Relaxed structures from a DFT study of these cases:
- methoxo(methyl)bis(methylcyclopentadienyl)hafnium adsorbed on a full inhibitor layer of trimethoxy(propyl)silane (bound by Si(nPr)(OMe)3 + H* → SiC5H13O2* + CH4O; 2.8 per nm²) on amorphous SiO2 with 4.1 OH per nm²
- the reaction O-[C5H13O2Si]* + Hf(MeCp)2Me(OMe) → O-Hf(MeCp)2(OMe)* + [C5H13O2Si]Me (Hf(MeCp)2Me(OMe) = methoxo(methyl)bis(methylcyclopentadienyl)hafnium) at a full inhibitor layer of trimethoxy(propyl)silane (bound by Si(nPr)(OMe)3 + H* → SiC5H13O2* + CH4O; 2.8 per nm²) on amorphous SiO2 with 4.1 OH per nm²
- the reaction O-H* + Hf(MeCp)2Me(OMe) → O-Hf(MeCp)2Me* + MeOH (Hf(MeCp)2Me(OMe) = methoxo(methyl)bis(methylcyclopentadienyl)hafnium) at a full inhibitor layer of trimethoxy(propyl)silane (bound by Si(nPr)(OMe)3 + H* → SiC5H13O2* + CH4O; 2.8 per nm²) on amorphous SiO2 with 4.1 OH per nm²
- the reaction O-H* + Hf(MeCp)2Me(OMe) → O-Hf(MeCp)2(OMe)* + CH4 (Hf(MeCp)2Me(OMe) = methoxo(methyl)bis(methylcyclopentadienyl)hafnium) at a full inhibitor layer of trimethoxy(propyl)silane (bound by Si(nPr)(OMe)3 + H* → SiC5H13O2* + CH4O; 2.8 per nm²) on amorphous SiO2 with 4.1 OH per nm²
- methoxo(methyl)bis(methylcyclopentadienyl)hafnium adsorbed on a full inhibitor layer of trimethoxy(propyl)silane (bound by Si(nPr)(OMe)3 + H* → SiC5H13O2* + CH4O; 2.8 per nm²), less one molecule per cell, on amorphous SiO2 with 4.1 OH per nm²
- the reaction O-H* + Hf(MeCp)2Me(OMe) → O-Hf(MeCp)2Me* + MeOH (Hf(MeCp)2Me(OMe) = methoxo(methyl)bis(methylcyclopentadienyl)hafnium) at a full inhibitor layer of trimethoxy(propyl)silane (bound by Si(nPr)(OMe)3 + H* → SiC5H13O2* + CH4O; 2.8 per nm²), less one molecule per cell, on amorphous SiO2 with 4.1 OH per nm²
- the reaction O-H* + Hf(MeCp)2Me(OMe) → O-Hf(MeCp)2(OMe)* + CH4 (Hf(MeCp)2Me(OMe) = methoxo(methyl)bis(methylcyclopentadienyl)hafnium) at a full inhibitor layer of trimethoxy(propyl)silane (bound by Si(nPr)(OMe)3 + H* → SiC5H13O2* + CH4O; 2.8 per nm²), less one molecule per cell, on amorphous SiO2 with 4.1 OH per nm²
- the reaction O-[C5H13O2Si]* + Hf(MeCp)2Me(OMe) → O-Hf(MeCp)2(OMe)* + [C5H13O2Si]Me (Hf(MeCp)2Me(OMe) = methoxo(methyl)bis(methylcyclopentadienyl)hafnium) at a full inhibitor layer of trimethoxy(propyl)silane (bound by Si(nPr)(OMe)3 + H* → SiC5H13O2* + CH4O; 2.8 per nm²), less one molecule per cell, on amorphous SiO2 with 4.1 OH per nm²

They can include metastable forms and reference structures, such as a clean host or a free molecule. Learned potentials proposed many of the starting structures, and made any amorphous part.

A slab (C29H68HfO67Si32), relaxed in r2SCAN+rVV10 with the first 34 atoms held:
197
Lattice="12.0481 0 0 -0.1842 12.0409 0 0 0 32.5" pbc="T T F"
H 6.495 8.504 6
H 1.397 2.37 6.221
H 5.891 4.253 6.189
H 11.44 11.547 6.236
O 0.269 11.591 6.618
O 0.771 2.226 6.933
O 8.161 3.645 7.092
H 10.633 4.226 7.212
Si 6.606 3.958 7.436
Si 6.571 8.685 7.449
Si 0.771 0.764 7.654
O 7.192 10.182 7.744
H 2.94 4.14 7.884
Si 9.444 3.98 8.027
O 5.941 2.668 8.148
O 7.549 7.546 8.092
O 5.076 8.57 8.086
O 2.237 0.405 8.21
O 6.488 5.182 8.481
O 9.145 0.083 8.704
O 11.695 0.874 8.784
O 9.067 5.368 8.81
O 3.884 10.753 8.875
O 9.703 2.679 8.951
Si 7.654 6.183 8.968
Si 7.948 10.878 9.001
Si 3.326 0.06 9.347
Si 10.2 1.178 9.301
Si 4.285 9.267 9.312
O 8.806 9.659 9.647
O 2.968 8.441 9.835
O 6.863 11.426 10.101
O 5.329 9.28 10.562
O 2.308 11.819 10.685
Si 3.021 4.305 9.333
O 3.047 5.899 9.482
O 4.478 1.158 9.664
Si 5.368 2.51 9.664
O 4.379 3.733 9.995
O 1.793 3.629 10.151
O 7.307 6.467 10.518
Si 2.86 7.029 10.591
O 6.559 2.631 10.776
O 10.349 1.075 10.899
Si 9.209 9.47 11.208
O 1.419 6.786 11.297
O 10.692 10.017 11.443
O 11.745 3.252 11.579
O 4.128 7.06 11.617
Si 1.315 3.331 11.672
O 9.027 7.956 11.721
Si 7.117 11.464 11.723
Si 10.497 2.3 11.942
O 9.075 3.142 11.852
Si 4.979 8.424 11.93
O 7.968 0.848 12.015
Si 7.604 2.408 11.994
Si 7.671 7.096 11.958
Si 1.993 0.315 12.117
O 8.186 10.337 12.098
O 1.992 1.945 12.198
O 0.296 11.869 12.307
O 6.417 7.983 12.518
O 1.721 4.579 12.655
Si 11.438 10.617 12.743
Si 1.189 6.123 12.767
O 5.932 11.301 12.821
O 4.015 9.304 12.882
O 7.967 5.958 13.041
O 0.332 9.389 13.213
O 2.723 11.644 13.24
O 10.766 1.766 13.429
O 11.728 6.114 13.362
O 7.067 2.756 13.478
H 9.341 3.875 13.509
O 1.943 7.194 13.748
O 10.379 11.204 13.832
Si 3.337 10.328 13.948
Si 1.139 8.521 14.312
O 9.379 4.225 14.41
Si 10.27 0.639 14.487
Si 8.615 5.649 14.494
Si 5.922 11.326 14.474
H 4.49 7.319 14.677
O 8.724 0.987 14.775
Si 7.384 1.91 14.864
Si 11.306 6.534 14.902
O 9.714 6.782 14.896
O 2.281 9.51 14.869
O 6.219 0.793 15.004
H 0.94 2.538 14.972
O 4.471 10.815 14.964
H 2.708 2.392 15.129
O 6.982 10.303 15.14
O 0.028 7.922 15.319
O 7.487 5.528 15.644
C 1.757 2.275 15.651
C 4.773 7.447 15.722
H 9.705 9.764 15.737
H 6.998 6.368 15.832
O 6.158 7.78 15.811
O 11.074 0.752 15.865
O 11.812 5.407 15.938
H 7.323 3.831 16.041
O 1.654 0.922 16.083
O 7.318 2.86 16.147
H 4.606 6.502 16.246
H 4.144 8.22 16.168
Si 6.806 9.203 16.353
H 1.732 2.963 16.503
H 10.112 3.154 16.644
O 0.24 10.732 16.706
Si 0.305 0.318 16.781
O 8.273 8.732 16.84
C 9.454 9.535 16.773
H 10.269 8.961 17.207
H 9.324 10.471 17.329
H 5.465 2.399 17.431
H 9.312 4.557 17.385
H 2.119 6.236 17.407
H 4.8 10.168 17.433
H 3.954 1.498 17.516
H 0.669 8.919 17.542
H 2.033 10.067 17.521
C 9.947 3.687 17.579
Si 11.904 5.435 17.578
H 3.952 3.25 17.72
C 0.952 9.965 17.668
C 5.781 9.817 17.77
C 4.505 2.337 17.947
O 11.049 6.756 18.026
H 7.106 0.898 18.119
H 2.115 4.606 18.05
H 5.798 4.903 18.145
C 1.62 5.581 18.134
O 11.209 4.079 18.154
H 6.29 10.695 18.182
H 9.427 3.047 18.285
H 7.336 5.776 18.294
H 5.103 7.871 18.438
C 0.05 0.881 18.528
H 11.467 1.773 18.537
H 8.758 1.118 18.691
H 0.701 10.273 18.688
C 6.589 5.197 18.85
H 9.283 7.432 18.806
H 1.797 2.082 18.904
C 5.629 8.738 18.853
H 11.517 0.098 19.037
C 7.731 0.923 19.018
C 10.144 6.839 19.119
H 6.621 8.373 19.142
H 2.08 0.383 19.157
C 1.337 1.175 19.31
C 4.666 2.172 19.424
H 9.802 5.847 19.426
O 7.18 4.09 19.452
H 7.546 11.959 19.457
H 5.127 0.013 19.62
H 6.144 5.861 19.603
C 1.798 6.137 19.554
H 1.315 7.118 19.618
H 2.863 6.311 19.746
H 3.895 9.604 19.832
H 10.628 7.324 19.972
C 4.978 0.967 20.1
C 4.887 9.224 20.091
H 4.333 4.22 20.217
C 4.548 3.178 20.41
Hf 6.981 2.466 20.498
H 10.043 3.346 20.48
H 0.163 5.034 20.477
H 1.725 4.235 20.593
C 1.233 5.211 20.625
H 5.435 10.032 20.581
C 1.091 1.351 20.801
H 4.758 8.42 20.82
H 9.62 0.758 21.027
H 0.363 2.145 20.986
H 0.688 0.432 21.237
C 9.365 2.958 21.229
H 8.293 5.663 21.158
H 2.015 1.6 21.33
C 5.052 1.225 21.487
C 9.135 1.591 21.512
H 1.367 5.625 21.626
C 4.797 2.607 21.681
C 8.539 3.737 22.073
C 8.494 5.228 22.139
H 5.252 0.5 22.262
C 8.151 1.511 22.518
H 9.451 5.626 22.486
H 4.752 3.123 22.627
H 7.721 5.57 22.827
C 7.774 2.838 22.854
H 7.757 0.606 22.954
H 7.054 3.124 23.606

A slab (C29H68HfO67Si32), relaxed in r2SCAN+rVV10 with the first 34 atoms held:
197
Lattice="12.0481 0 0 -0.1842 12.0409 0 0 0 32.5" pbc="T T F"
H 6.495 8.504 6
H 1.397 2.37 6.221
H 5.891 4.253 6.189
H 11.44 11.547 6.236
O 0.269 11.591 6.618
O 0.771 2.226 6.933
O 8.161 3.645 7.092
H 10.633 4.226 7.212
Si 6.606 3.958 7.436
Si 6.571 8.685 7.449
Si 0.771 0.764 7.654
O 7.192 10.182 7.744
H 2.94 4.14 7.884
Si 9.444 3.98 8.027
O 5.941 2.668 8.148
O 7.549 7.546 8.092
O 5.076 8.57 8.086
O 2.237 0.405 8.21
O 6.488 5.182 8.481
O 9.145 0.083 8.704
O 11.695 0.874 8.784
O 9.067 5.368 8.81
O 3.884 10.753 8.875
O 9.703 2.679 8.951
Si 7.654 6.183 8.968
Si 7.948 10.878 9.001
Si 3.326 0.06 9.347
Si 10.2 1.178 9.301
Si 4.285 9.267 9.312
O 8.806 9.659 9.647
O 2.968 8.441 9.835
O 6.863 11.426 10.101
O 5.329 9.28 10.562
O 2.308 11.819 10.685
Si 3.013 4.296 9.326
O 3.04 5.891 9.461
O 4.473 1.157 9.659
Si 5.362 2.51 9.664
O 4.371 3.731 9.994
O 1.783 3.611 10.133
O 7.308 6.463 10.516
Si 2.859 7.021 10.567
O 6.53 2.614 10.791
O 10.35 1.104 10.905
O 1.403 6.793 11.247
Si 9.184 9.473 11.218
O 10.653 10.051 11.481
O 11.721 3.284 11.568
O 4.127 7.038 11.593
Si 1.288 3.33 11.652
O 9.021 7.956 11.735
Si 7.104 11.479 11.72
O 9.029 3.163 11.77
Si 10.445 2.361 11.937
Si 4.989 8.392 11.919
Si 7.596 2.428 12
Si 7.683 7.062 11.962
Si 1.984 0.314 12.111
O 7.952 0.856 12.051
O 8.149 10.331 12.103
O 1.964 1.946 12.201
O 0.297 11.858 12.334
O 6.417 7.935 12.522
O 1.709 4.594 12.614
Si 1.171 6.134 12.712
Si 11.395 10.646 12.782
O 5.889 11.311 12.786
O 4.024 9.258 12.887
O 7.999 5.895 13.014
O 2.732 11.623 13.214
O 11.708 6.132 13.308
O 0.235 9.389 13.28
O 10.738 1.825 13.426
O 7.051 2.775 13.486
O 1.924 7.217 13.684
Si 3.344 10.301 13.919
O 10.368 11.27 13.882
Si 1.116 8.51 14.304
Si 5.912 11.322 14.434
Si 10.275 0.719 14.51
O 9.321 4.161 14.504
Si 8.59 5.613 14.493
O 8.731 1.044 14.846
H 4.542 4.434 14.846
O 2.253 9.518 14.844
Si 7.36 1.932 14.866
Si 11.287 6.515 14.851
O 9.696 6.761 14.861
O 4.464 10.806 14.945
O 6.223 0.779 14.986
H 2.044 4.149 15.057
H 10.104 4.074 15.062
H 4.31 7.115 15.088
O 6.984 10.281 15.053
H 2.184 1.695 15.265
O 0.057 7.842 15.336
H 9.759 9.393 15.523
O 7.408 5.571 15.594
H 2.593 5.702 15.626
H 1.917 11.984 15.553
C 4.066 4.147 15.788
O 11.661 5.275 15.82
H 6.903 6.403 15.76
O 11.124 0.892 15.866
H 4.13 3.06 15.864
C 2.622 4.63 15.851
O 6.039 7.855 15.919
C 2.306 0.909 16.017
H 7.191 3.836 16.031
C 4.643 7.568 16.024
O 7.227 2.87 16.163
H 4.06 8.47 16.207
Si 6.794 9.263 16.339
H 3.337 0.908 16.374
H 4.66 4.562 16.607
C 9.476 9.398 16.574
H 4.482 6.864 16.844
O 8.249 8.708 16.772
O 0.017 10.812 16.833
H 9.408 10.434 16.915
Si 12.027 0.372 17.123
O 1.43 1.127 17.118
H 10.249 8.892 17.15
C 1.946 4.372 17.204
Si 0.236 5.058 17.338
H 1.884 3.296 17.396
H 9.416 3.453 17.449
H 8.862 0.382 17.462
H 0.705 8.989 17.468
H 4.791 10.068 17.48
H 1.889 10.315 17.601
C 0.835 10.043 17.715
C 5.863 10.113 17.698
H 6.101 11.184 17.684
H 9.581 5.182 17.826
H 2.565 4.794 18.002
H 3.956 2.471 18.066
O 11.304 4.004 18.105
C 9.886 4.172 18.125
H 6.41 6.328 18.13
O 0.188 6.516 18.073
H 6.808 4.608 18.255
C 8.815 0.501 18.547
H 8.688 1.568 18.739
C 11.339 0.707 18.808
H 6.527 2.521 18.801
C 6.49 5.488 18.828
H 0.546 10.198 18.761
H 11.213 1.791 18.904
H 7.732 12.038 18.906
C 4.34 2.194 19.035
H 10.558 7.256 19.035
H 9.523 3.992 19.14
H 5.928 8.465 19.107
C 6.128 9.543 19.096
H 9.981 10.941 19.065
C 9.878 12.018 19.242
C 11.544 6.842 19.271
H 7.192 9.649 19.335
C 5.701 2.231 19.434
H 0.114 0.453 19.488
O 5.278 5.273 19.488
H 7.283 5.732 19.549
H 2.515 6.277 19.65
H 0.077 7.59 19.813
H 11.42 5.967 19.914
H 1.374 3.869 20.032
H 4.217 10.048 19.98
H 2.509 1.605 20.145
C 3.58 1.739 20.134
H 5.424 11.32 20.109
C 5.281 10.239 20.151
H 9.936 0.091 20.324
C 2.558 5.689 20.556
Hf 4.449 4.015 20.732
C 1.978 4.411 20.747
C 5.789 1.805 20.777
H 4.738 7.473 21.122
C 4.465 1.533 21.218
H 7.877 2.125 21.164
H 5.521 9.899 21.16
H 7.316 0.476 21.425
C 7.042 1.53 21.536
C 3.257 6.051 21.727
H 7.011 4.19 21.888
C 4.023 7.315 21.932
H 3.355 8.18 21.954
C 2.302 3.985 22.059
H 4.196 1.187 22.206
C 6.016 4.381 22.306
H 2.012 3.049 22.513
H 6.929 1.733 22.6
H 5.995 5.43 22.614
C 3.1 4.986 22.653
H 4.574 7.297 22.873
H 5.931 3.774 23.213
H 3.531 4.954 23.642

A slab (C29H68HfO67Si32), relaxed in r2SCAN+rVV10 with the first 34 atoms held:
197
Lattice="12.0481 0 0 -0.1842 12.0409 0 0 0 32.5" pbc="T T F"
H 6.495 8.504 6
H 1.397 2.37 6.221
H 5.891 4.253 6.189
H 11.44 11.547 6.236
O 0.269 11.591 6.618
O 0.771 2.226 6.933
O 8.161 3.645 7.092
H 10.633 4.226 7.212
Si 6.606 3.958 7.436
Si 6.571 8.685 7.449
Si 0.771 0.764 7.654
O 7.192 10.182 7.744
H 2.94 4.14 7.884
Si 9.444 3.98 8.027
O 5.941 2.668 8.148
O 7.549 7.546 8.092
O 5.076 8.57 8.086
O 2.237 0.405 8.21
O 6.488 5.182 8.481
O 9.145 0.083 8.704
O 11.695 0.874 8.784
O 9.067 5.368 8.81
O 3.884 10.753 8.875
O 9.703 2.679 8.951
Si 7.654 6.183 8.968
Si 7.948 10.878 9.001
Si 3.326 0.06 9.347
Si 10.2 1.178 9.301
Si 4.285 9.267 9.312
O 8.806 9.659 9.647
O 2.968 8.441 9.835
O 6.863 11.426 10.101
O 5.329 9.28 10.562
O 2.308 11.819 10.685
Si 3.02 4.299 9.33
O 3.056 5.895 9.462
O 4.473 1.158 9.659
Si 5.366 2.507 9.664
O 4.377 3.731 9.994
O 1.795 3.628 10.157
O 7.282 6.469 10.509
Si 2.866 7.022 10.569
O 6.534 2.61 10.791
O 10.352 1.095 10.902
Si 9.178 9.458 11.219
O 1.417 6.783 11.257
O 10.662 9.991 11.48
O 11.725 3.28 11.568
O 4.124 7.051 11.606
Si 1.29 3.329 11.67
O 8.996 7.942 11.734
Si 7.109 11.484 11.716
O 9.042 3.162 11.753
Si 10.452 2.353 11.932
Si 4.978 8.41 11.925
Si 7.61 2.429 11.991
Si 7.652 7.061 11.958
Si 1.968 0.305 12.112
O 7.965 0.856 12.052
O 8.149 10.331 12.098
O 1.96 1.938 12.21
O 0.276 11.85 12.291
O 6.402 7.949 12.535
O 1.695 4.584 12.655
Si 1.171 6.131 12.721
Si 11.41 10.618 12.763
O 5.878 11.338 12.767
O 4.014 9.285 12.888
O 7.933 5.874 12.999
O 11.692 6.162 13.27
O 0.311 9.403 13.259
O 2.679 11.62 13.253
O 10.744 1.804 13.415
O 7.09 2.784 13.484
O 1.923 7.191 13.718
O 10.367 11.229 13.85
Si 3.335 10.31 13.944
Si 1.131 8.506 14.318
H 3.643 3.372 14.398
O 9.34 4.174 14.435
Si 5.914 11.363 14.413
Si 10.301 0.675 14.487
Si 8.582 5.608 14.452
Si 11.243 6.549 14.802
O 9.654 6.796 14.785
O 8.766 1.019 14.851
Si 7.416 1.935 14.856
O 2.286 9.484 14.885
O 4.475 10.84 14.942
O 6.24 0.818 14.972
H 10.096 4.085 15.029
H 4.931 4.421 14.993
H 4.754 7.488 14.958
O 7.027 10.354 14.995
C 4.078 3.811 15.299
O 0.018 7.862 15.31
H 2.728 5.479 15.43
H 1.448 3.224 15.614
O 7.452 5.569 15.616
O 11.222 0.821 15.8
O 11.564 5.301 15.776
H 2.671 1.031 15.87
H 4.457 2.992 15.917
H 7.071 6.45 15.853
H 7.265 3.835 16.045
C 5.015 7.712 15.995
C 3.038 4.631 16.051
O 6.423 7.957 16.093
O 7.344 2.872 16.157
H 4.433 8.57 16.333
Si 7.099 9.45 16.354
C 1.82 3.802 16.472
H 2.299 11.411 16.474
H 4.77 6.851 16.616
O 8.672 9.19 16.616
C 2.512 0.422 16.765
O 11.861 10.607 16.841
H 3.49 5.073 16.947
Si 11.886 0.173 17.14
Si 0.388 4.792 17.071
H 2.089 3.049 17.215
H 10.277 8.085 17.208
H 3.35 0.577 17.45
O 1.316 0.806 17.434
H 5.497 1.355 17.424
H 9.463 4.2 17.519
C 9.255 8.278 17.53
H 0.405 8.748 17.466
H 5.17 10.443 17.498
H 8.709 7.33 17.559
C 6.237 10.339 17.737
H 6.626 11.363 17.717
O 0.757 6.184 17.845
C 0.412 9.773 17.831
H 8.942 0.915 17.852
O 11.466 3.84 17.973
H 1.446 10.072 18.031
H 9.05 11.279 18.251
C 5.793 1.788 18.384
H 5.556 2.859 18.357
C 10.156 4.244 18.364
H 6.878 1.7 18.467
H 9.284 8.706 18.537
C 9.403 0.262 18.603
C 10.906 0.542 18.664
H 3.465 3.382 18.732
H 6.208 7.637 18.712
H 10.158 5.259 18.775
H -0.143 9.816 18.775
H 11.091 1.593 18.916
H 2.482 6.007 19
H 9.803 3.554 19.132
C 1.426 6.278 19.096
H 4.684 8.434 19.1
C 6.401 9.763 19.15
C 5.749 8.399 19.346
O 5.163 1.131 19.443
H 1.358 7.312 19.437
H 7.464 9.701 19.402
H 3.653 10.694 19.392
H 11.163 12.001 19.484
H 1.553 0.016 19.653
C 3.34 3.408 19.803
H 0.973 5.623 19.846
H 7.657 0.27 19.927
H 5.974 10.478 19.859
C 8.73 0.463 19.957
H 1.3 2.57 20.069
H 8.869 1.489 20.311
C 3.212 11.011 20.325
H 5.835 8.066 20.382
C 2.206 2.959 20.512
H 5.305 4.184 20.512
C 2.014 11.751 20.461
C 4.311 3.825 20.741
H 8.986 11.84 20.707
Hf 4.009 1.318 20.989
C 3.79 10.882 21.602
H 4.729 10.401 21.833
C 1.835 12.026 21.843
C 2.482 3.115 21.898
C 3.776 3.668 22.044
H 1.187 0.519 22.277
H 6.38 2.137 22.256
H 6.23 0.395 22.464
C 5.674 1.338 22.509
C 2.934 11.503 22.554
H 1.81 2.883 22.711
H 5.486 4.022 23.293
C 4.402 4.119 23.32
H 4.165 5.171 23.501
H 5.379 1.489 23.551
C 3.129 11.518 24.034
H 4.033 3.546 24.171
H 4.186 11.472 24.294
H 2.893 0.379 24.485
H 2.635 10.66 24.499

A slab (C15H48O66Si32), relaxed in r2SCAN+rVV10 with the first 34 atoms held:
161
Lattice="12.0481 0 0 -0.1842 12.0409 0 0 0 30" pbc="T T F"
H 6.495 8.504 6
H 1.397 2.37 6.221
H 5.891 4.253 6.189
H 11.44 11.547 6.235
O 0.269 11.591 6.618
O 0.771 2.226 6.933
O 8.161 3.645 7.092
H 10.633 4.226 7.212
Si 6.606 3.958 7.436
Si 6.571 8.685 7.449
Si 0.771 0.764 7.654
O 7.192 10.182 7.744
H 2.94 4.14 7.884
Si 9.444 3.98 8.027
O 5.941 2.668 8.148
O 7.549 7.546 8.092
O 5.076 8.57 8.086
O 2.237 0.405 8.21
O 6.488 5.182 8.481
O 9.145 0.083 8.704
O 11.695 0.874 8.784
O 9.067 5.368 8.81
O 3.884 10.753 8.875
O 9.703 2.679 8.951
Si 7.654 6.183 8.968
Si 7.948 10.878 9.001
Si 3.326 0.06 9.346
Si 10.2 1.178 9.301
Si 4.285 9.267 9.312
O 8.806 9.659 9.647
O 2.968 8.441 9.835
O 6.863 11.426 10.101
O 5.329 9.28 10.562
O 2.308 11.819 10.685
Si 3.022 4.297 9.33
O 3.063 5.894 9.454
O 4.474 1.157 9.658
Si 5.366 2.506 9.666
O 4.377 3.729 9.997
O 1.794 3.629 10.156
O 7.287 6.465 10.512
Si 2.869 7.019 10.562
O 6.531 2.606 10.798
O 10.347 1.094 10.902
O 1.415 6.779 11.238
Si 9.176 9.458 11.219
O 10.66 9.993 11.478
O 11.72 3.278 11.56
O 4.124 7.046 11.601
Si 1.285 3.329 11.667
O 8.996 7.942 11.737
Si 7.107 11.483 11.716
O 9.036 3.161 11.755
Si 10.447 2.353 11.931
Si 4.978 8.406 11.923
Si 7.605 2.428 12.001
Si 7.654 7.058 11.961
Si 1.966 0.304 12.111
O 7.96 0.854 12.063
O 8.144 10.329 12.097
O 1.955 1.938 12.209
O 0.274 11.85 12.294
O 6.401 7.943 12.534
O 1.682 4.587 12.651
Si 1.161 6.136 12.703
Si 11.399 10.622 12.765
O 5.869 11.334 12.758
O 4.009 9.277 12.883
O 7.943 5.877 13.008
O 11.68 6.18 13.246
O 2.679 11.615 13.248
O 0.291 9.405 13.274
O 10.741 1.812 13.416
O 7.086 2.784 13.495
O 1.915 7.197 13.698
O 10.349 11.237 13.841
Si 3.332 10.303 13.939
Si 1.125 8.504 14.316
H 3.631 3.304 14.409
Si 5.909 11.359 14.403
Si 10.299 0.682 14.489
O 9.321 4.156 14.457
Si 8.579 5.598 14.466
Si 11.255 6.535 14.792
O 9.664 6.772 14.812
O 8.769 1.035 14.868
Si 7.406 1.933 14.869
H 4.861 4.471 14.899
O 2.283 9.48 14.881
O 4.474 10.829 14.935
O 6.237 0.809 14.966
H 10.109 4.073 15.009
H 4.794 7.421 14.967
O 7.028 10.351 14.979
C 4.056 3.83 15.268
H 2.589 5.399 15.308
O 0.027 7.844 15.317
H 2.407 0.853 15.648
O 7.44 5.568 15.621
O 11.616 5.264 15.719
O 11.245 0.811 15.784
H 1.509 3.056 15.751
H 4.499 3.084 15.932
H 7.074 6.452 15.862
C 2.98 4.634 15.987
C 5.031 7.703 15.996
H 7.229 3.815 16.078
O 6.434 7.97 16.107
O 7.298 2.851 16.183
H 4.432 8.569 16.275
Si 7.089 9.473 16.353
C 1.844 3.757 16.527
H 2.407 11.404 16.594
C 2.469 0.446 16.661
H 4.786 6.871 16.656
O 8.659 9.241 16.652
H 3.424 5.183 16.824
O 11.859 10.601 16.854
Si 0.356 4.703 17.043
Si 11.887 0.172 17.142
H 3.349 0.871 17.144
H 10.305 8.19 17.222
H 2.195 3.125 17.347
O 1.323 0.789 17.43
H 9.382 4.166 17.45
H 0.593 8.802 17.449
H 8.774 7.325 17.464
C 9.264 8.302 17.521
H 5.109 10.334 17.527
H 6.458 11.431 17.605
H 9.116 1.385 17.664
C 6.189 10.373 17.711
O 11.379 3.728 17.851
O 0.681 6.054 17.914
C 0.398 9.789 17.866
H 8.846 11.696 17.887
H 1.338 10.218 18.231
C 10.098 4.186 18.276
C 9.345 0.585 18.374
C 10.855 0.544 18.631
H 9.233 8.656 18.557
H 10.153 5.203 18.68
H 11.766 9.675 18.717
H 6.567 7.753 18.766
H 11.196 1.5 19.038
H 9.739 3.516 19.056
H 2.31 5.491 19.087
C 6.494 9.9 19.139
C 1.329 5.969 19.175
H 4.981 8.35 19.245
H 7.566 9.999 19.333
H 7.47 0.866 19.444
C 6.054 8.467 19.415
H 10.897 11.832 19.397
H 1.467 6.983 19.553
C 8.54 0.793 19.65
H 0.729 5.402 19.894
H 6.003 10.568 19.852
H 8.844 1.712 20.157
H 6.262 8.185 20.449
H 8.509 12.013 20.354
